Relaxed surfaces of ZnS2 (P63/mmc)

Miller indices refer to the conventional cell with roughly a = 3.9 Å, c = 9.8 Å. A slab's termination, or an adsorbate's site, needn't be the most stable one. Unless it was free, the lattice is the bulk crystal's, which may come from another functional.

A (0001) slab (8 S and 4 Zn atoms), relaxed in r2SCAN+rVV10 with the first 6 atoms held:
12
Lattice="3.781 0 0 -1.8905 3.2745 0 0 0 31.0017" pbc="T T F"
S 1.891 1.091 11.899
Zn 0 2.183 13.036
S 1.891 1.091 14.173
S 0 2.183 16.828
Zn 1.891 1.091 17.965
S 0 2.183 19.103
S 0 2.183 6.979
Zn 1.891 1.091 8.091
S 0 2.183 9.243
S 1.891 1.091 21.758
Zn 0 2.183 22.911
S 1.891 1.091 24.023
